Relaxed crystal structures

LuCuO2 (P63/mmc), relaxed in PBE:
{"group": "P6_3/mmc", "cell": {"a": 3.465, "c": 11.462}, "sites": [["Cu", "2c", "1/3", "2/3", 0.25], ["Lu", "2a", 0, 0, 0], ["O", "4f", "1/3", "2/3", 0.0901]]}

Cu4Hf3O8 (R-3m), relaxed in PBE:
{"group": "R-3m", "cell": {"a": 6.562, "c": 17.286}, "sites": [["Cu", "3a", 0, 0, 0], ["Cu", "9e", 0.5, 0, 0], ["Hf", "9d", 0.5, 0, 0.5], ["O", "6c", 0, 0, 0.1056], ["O", "18h", 0.5183, 0.4817, 0.1058]]}

CuAlO2 (I-4m2), relaxed in PBE:
{"group": "I-4m2", "cell": {"a": 3.05, "c": 11.122}, "sites": [["Al", "2a", 0, 0, 0], ["Cu", "2c", 0, 0.5, 0.25], ["O", "4f", 0, 0.5, 0.0836]]}

LaCuO2 (Pa-3), relaxed in PBE:
{"group": "Pa-3", "cell": {"a": 6.238}, "sites": [["La", "4a", 0, 0, 0], ["Cu", "4b", 0.5, 0.5, 0.5], ["O", "8c", 0.3322, 0.3322, 0.3322]]}

LaCuO2 (Pnnm), relaxed in PBE:
{"group": "Pnnm", "cell": {"a": 5.434, "b": 6.237, "c": 3.806}, "sites": [["La", "2a", 0, 0, 0], ["Cu", "2c", 0, 0.5, 0], ["O", "4g", 0.277, 0.3356, 0]]}
